Relaxed structures: Pm-3n W(100) on Fm-3m ScN(100)

2 cells of W(100) on 5 of ScN(100), with [01-1] along [01-3]; the film is strained by +0.0% and +0.0% in the plane and +0.1% along its normal. The learned potential PET-MAD placed the film on the substrate, for up to three pairs of terminations. DFT then relaxed up to 6 Å on each side of the interface, with the rest of the substrate held and the rest of the film rigid, and the same atoms of each slab alone.

The interface (N50Sc50W40), relaxed in r2SCAN+rVV10:
140
Lattice="3.1844 6.3688 0 -6.3688 3.1844 0 0 0 48" pbc="T T F"
Sc -1.592 1.591 7.239
N -3.184 3.183 7.212
N 0 3.183 7.212
Sc -4.777 4.775 7.239
Sc -1.592 4.775 7.239
Sc 1.592 4.775 7.239
N -3.184 6.367 7.212
N 0 6.367 7.212
Sc -1.592 7.959 7.239
N -3.184 9.552 7.212
N -1.594 1.591 9.396
Sc -6.366 3.185 9.412
Sc -3.182 3.185 9.412
Sc 0.003 3.185 9.412
N -4.778 4.775 9.396
N -1.594 4.775 9.396
N 1.591 4.775 9.396
Sc -3.182 6.369 9.412
Sc 0.003 6.369 9.412
N -1.594 7.96 9.396
N 0 0 11.631
Sc -1.592 1.592 11.631
N -3.184 3.184 11.631
N 0 3.184 11.631
Sc -4.777 4.777 11.631
Sc -1.592 4.777 11.631
Sc 1.592 4.777 11.631
N -3.184 6.369 11.631
N 0 6.369 11.631
Sc -1.592 7.961 11.631
Sc 0 0 13.883
N -1.592 1.592 13.883
Sc -3.184 3.184 13.883
Sc 0 3.184 13.883
N -4.777 4.777 13.883
N -1.592 4.777 13.883
N 1.592 4.777 13.883
Sc -3.184 6.369 13.883
Sc 0 6.369 13.883
N -1.592 7.961 13.883
N 0 0 16.135
Sc -1.592 1.592 16.135
N -3.184 3.184 16.135
N 0 3.184 16.135
Sc -4.777 4.777 16.135
Sc -1.592 4.777 16.135
Sc 1.592 4.777 16.135
N -3.184 6.369 16.135
N 0 6.369 16.135
Sc -1.592 7.961 16.135
Sc 0 0 18.387
N -1.592 1.592 18.387
Sc -3.184 3.184 18.387
Sc 0 3.184 18.387
N -4.777 4.777 18.387
N -1.592 4.777 18.387
N 1.592 4.777 18.387
Sc -3.184 6.369 18.387
Sc 0 6.369 18.387
N -1.592 7.961 18.387
N 0 0 20.638
Sc -1.592 1.592 20.638
N -3.184 3.184 20.638
N 0 3.184 20.638
Sc -4.777 4.777 20.638
Sc -1.592 4.777 20.638
Sc 1.592 4.777 20.638
N -3.184 6.369 20.638
N 0 6.369 20.638
Sc -1.592 7.961 20.638
Sc 0 0.014 22.862
N -1.602 1.59 22.889
Sc -3.179 3.192 22.868
Sc -0.009 3.181 22.871
N -4.765 4.778 22.891
N -1.601 4.771 22.891
N 1.594 4.778 22.859
Sc -3.182 6.355 22.862
Sc 0 6.363 22.867
N -1.591 7.96 22.902
Sc 1.614 4.768 25.047
Sc -1.635 1.621 25.118
N -6.338 3.192 25.096
N -0.019 3.171 25.08
Sc -4.75 4.754 25.121
Sc -1.624 4.775 25.14
N -0.028 6.39 25.134
Sc -1.571 7.959 25.055
N -3.21 3.177 25.196
N -3.149 6.359 25.162
N 1.619 4.783 27.133
Sc 0.04 3.204 27.178
Sc 3.134 6.383 27.215
Sc 0.119 6.252 27.314
N -1.6 1.539 27.428
Sc -3.224 6.438 27.399
N -1.516 4.68 27.466
N -4.833 4.871 27.465
Sc -3.27 3.182 27.616
N -1.664 8.015 27.836
W -1.425 1.52 29.528
W -1.216 4.378 29.492
W -5.308 5.156 29.571
W -2.605 8.844 29.761
W -0.679 7.051 29.87
W -3.092 6.179 30.2
W 1.213 5.027 30.664
W -3.422 3.382 30.822
W -0.698 3.031 32.103
W 0.083 0.652 32.199
W 0.528 7.41 32.188
W -1.469 5.416 32.289
W -4.337 5.803 32.289
W -2.268 7.856 32.267
W 1.295 5.037 33.347
W -3.459 3.43 33.403
W -1.482 1.452 34.706
W 0.907 2.248 34.704
W -1.084 4.238 34.704
W -3.074 6.229 34.706
W -0.685 7.024 34.704
W -2.676 9.015 34.704
W -3.47 3.441 35.944
W 1.306 5.033 35.944
W 0.115 0.648 37.23
W -0.687 3.053 37.232
W -1.477 5.424 37.23
W -4.266 5.832 37.21
W 0.511 7.424 37.21
W -2.28 7.829 37.232
W -3.469 3.443 38.48
W 1.307 5.035 38.48
W -1.468 1.459 39.657
W 0.903 2.247 39.659
W -3.06 6.235 39.657
W -0.689 7.024 39.659
W -1.078 4.243 39.893
W -2.67 9.019 39.893
W -3.462 3.445 40.86
W 1.314 5.037 40.86

The strained slab of Pm-3n W(100) alone (W40), relaxed in r2SCAN+rVV10:
40
Lattice="3.1844 6.3688 0 -6.3688 3.1844 0 0 0 25.6" pbc="T T F"
W -1.123 4.243 7.264
W -2.715 9.02 7.265
W -1.501 1.464 7.36
W 0.844 2.245 7.361
W -3.093 6.24 7.36
W -0.748 7.022 7.361
W -3.51 3.447 8.205
W 1.266 5.039 8.205
W 0.075 0.647 9.709
W -0.729 3.062 9.709
W -1.517 5.424 9.709
W -4.307 5.835 9.709
W 0.47 7.427 9.709
W -2.321 7.838 9.709
W -3.511 3.447 10.884
W 1.265 5.039 10.884
W -1.522 1.457 12.189
W 0.868 2.252 12.188
W -1.123 4.243 12.188
W -3.114 6.233 12.189
W -0.724 7.029 12.188
W -2.715 9.02 12.188
W -3.51 3.446 13.427
W 1.267 5.038 13.427
W 0.075 0.652 14.713
W -0.727 3.057 14.715
W -1.517 5.429 14.713
W -4.305 5.836 14.693
W 0.471 7.428 14.693
W -2.319 7.834 14.715
W -3.509 3.448 15.964
W 1.268 5.04 15.964
W -1.507 1.463 17.141
W 0.864 2.252 17.142
W -3.099 6.24 17.141
W -0.729 7.029 17.142
W -1.117 4.247 17.377
W -2.709 9.024 17.377
W -3.502 3.449 18.344
W 1.275 5.042 18.344

The interface (N50Sc50W40), relaxed in r2SCAN+rVV10:
140
Lattice="3.1844 6.3688 0 -6.3688 3.1844 0 0 0 48" pbc="T T F"
N -3.184 3.183 7.429
N 0 3.183 7.429
N -3.184 6.367 7.429
N 0 6.367 7.429
N -3.184 9.552 7.429
Sc -1.592 1.591 7.456
Sc -4.777 4.775 7.456
Sc -1.592 4.775 7.456
Sc 1.592 4.775 7.456
Sc -1.592 7.959 7.456
N -1.594 1.591 9.613
Sc -6.366 3.185 9.629
Sc -3.182 3.185 9.629
Sc 0.003 3.185 9.629
N -4.778 4.775 9.613
N -1.594 4.775 9.613
N 1.591 4.775 9.613
Sc -3.182 6.369 9.629
Sc 0.003 6.369 9.629
N -1.594 7.96 9.613
N 0 0 11.848
Sc -1.592 1.592 11.848
N -3.184 3.184 11.848
N 0 3.184 11.848
Sc -4.777 4.777 11.848
Sc -1.592 4.777 11.848
Sc 1.592 4.777 11.848
N -3.184 6.369 11.848
N 0 6.369 11.848
Sc -1.592 7.961 11.848
Sc 0 0 14.1
N -1.592 1.592 14.1
Sc -3.184 3.184 14.1
Sc 0 3.184 14.1
N -4.777 4.777 14.1
N -1.592 4.777 14.1
N 1.592 4.777 14.1
Sc -3.184 6.369 14.1
Sc 0 6.369 14.1
N -1.592 7.961 14.1
N 0 0 16.352
Sc -1.592 1.592 16.352
N -3.184 3.184 16.352
N 0 3.184 16.352
Sc -4.777 4.777 16.352
Sc -1.592 4.777 16.352
Sc 1.592 4.777 16.352
N -3.184 6.369 16.352
N 0 6.369 16.352
Sc -1.592 7.961 16.352
Sc 0 0 18.604
N -1.592 1.592 18.604
Sc -3.184 3.184 18.604
Sc 0 3.184 18.604
N -4.777 4.777 18.604
N -1.592 4.777 18.604
N 1.592 4.777 18.604
Sc -3.184 6.369 18.604
Sc 0 6.369 18.604
N -1.592 7.961 18.604
N 0 0 20.855
Sc -1.592 1.592 20.855
N -3.184 3.184 20.855
N 0 3.184 20.855
Sc -4.777 4.777 20.855
Sc -1.592 4.777 20.855
Sc 1.592 4.777 20.855
N -3.184 6.369 20.855
N 0 6.369 20.855
Sc -1.592 7.961 20.855
N -1.59 1.59 23.084
Sc -3.187 3.188 23.087
Sc 0.003 3.181 23.087
N -4.776 4.777 23.116
N -1.594 4.779 23.084
N 1.598 4.777 23.107
Sc -3.186 6.373 23.087
Sc 0 6.369 23.084
N -1.598 7.96 23.107
Sc -3.183 9.55 23.086
Sc -1.597 1.57 25.293
N -3.205 3.2 25.331
N 0.021 3.168 25.331
Sc -4.776 4.777 25.33
Sc -1.586 4.799 25.293
Sc 1.603 4.754 25.33
N 0 6.369 25.336
Sc -1.603 7.984 25.33
N -3.193 6.377 25.388
N -3.175 9.546 25.389
N -1.588 1.598 27.436
N -1.595 4.771 27.436
Sc -0.126 3.126 27.504
Sc -3.057 3.243 27.503
Sc 0 6.368 27.541
Sc -0.093 0.061 27.633
N 1.549 4.76 27.611
Sc -3.091 6.309 27.631
N -1.548 7.978 27.609
N -4.774 4.777 27.801
W 1.265 4.412 29.548
W -1.266 8.326 29.546
W -4.77 4.777 29.876
W -1.003 2.056 30.755
W -2.157 4.319 30.755
W 0.007 6.372 30.753
W 2.836 6.023 30.911
W -2.826 6.714 30.911
W -3.977 2.438 32.008
W 0.807 3.934 32.013
W 0.41 1.199 33.214
W -3.578 5.174 33.215
W -1.585 3.186 33.268
W -1.185 5.97 33.277
W 1.203 6.772 33.278
W -3.176 7.963 33.324
W -3.955 2.387 34.519
W 0.787 3.985 34.52
W -1.186 1.992 35.772
W -1.982 4.381 35.773
W -4.767 4.778 35.773
W 2.794 5.973 35.773
W 0.009 6.37 35.773
W -2.778 6.769 35.772
W -3.97 2.389 37.073
W 0.806 3.981 37.073
W 0.418 1.198 38.247
W -1.581 3.188 38.242
W -3.581 5.172 38.249
W -1.174 5.974 38.247
W 1.195 6.765 38.249
W -3.173 7.964 38.242
W -3.965 2.387 39.716
W 0.812 3.979 39.716
W -1.177 1.989 40.58
W -1.97 4.38 40.579
W 2.806 5.972 40.579
W -2.769 6.766 40.58
W -4.757 4.783 40.699
W 0.019 6.375 40.699

The strained slab of Pm-3n W(100) alone (W40), relaxed in r2SCAN+rVV10:
40
Lattice="3.1844 6.3688 0 -6.3688 3.1844 0 0 0 25.6" pbc="T T F"
W -3.969 2.394 7.259
W 0.809 3.986 7.259
W -4.764 4.782 8.309
W 0.012 6.375 8.309
W -1.18 1.99 8.428
W -1.98 4.389 8.428
W 2.797 5.981 8.428
W -2.772 6.767 8.427
W -3.968 2.394 9.65
W 0.809 3.986 9.65
W 0.414 1.201 10.87
W -1.58 3.19 10.928
W -3.574 5.179 10.87
W -1.178 5.978 10.87
W 1.203 6.771 10.87
W -3.172 7.967 10.928
W -3.968 2.394 12.197
W 0.809 3.986 12.197
W -1.182 1.996 13.407
W -1.978 4.385 13.408
W -4.763 4.782 13.408
W 2.798 5.977 13.408
W 0.013 6.374 13.408
W -2.774 6.773 13.407
W -3.966 2.393 14.709
W 0.81 3.985 14.709
W 0.422 1.202 15.883
W -1.577 3.192 15.877
W -3.577 5.177 15.885
W -1.17 5.979 15.883
W 1.199 6.769 15.885
W -3.169 7.968 15.877
W -3.961 2.391 17.351
W 0.816 3.983 17.351
W -1.173 1.993 18.215
W -1.966 4.384 18.214
W 2.81 5.976 18.214
W -2.765 6.77 18.215
W -4.753 4.787 18.334
W 0.023 6.379 18.334
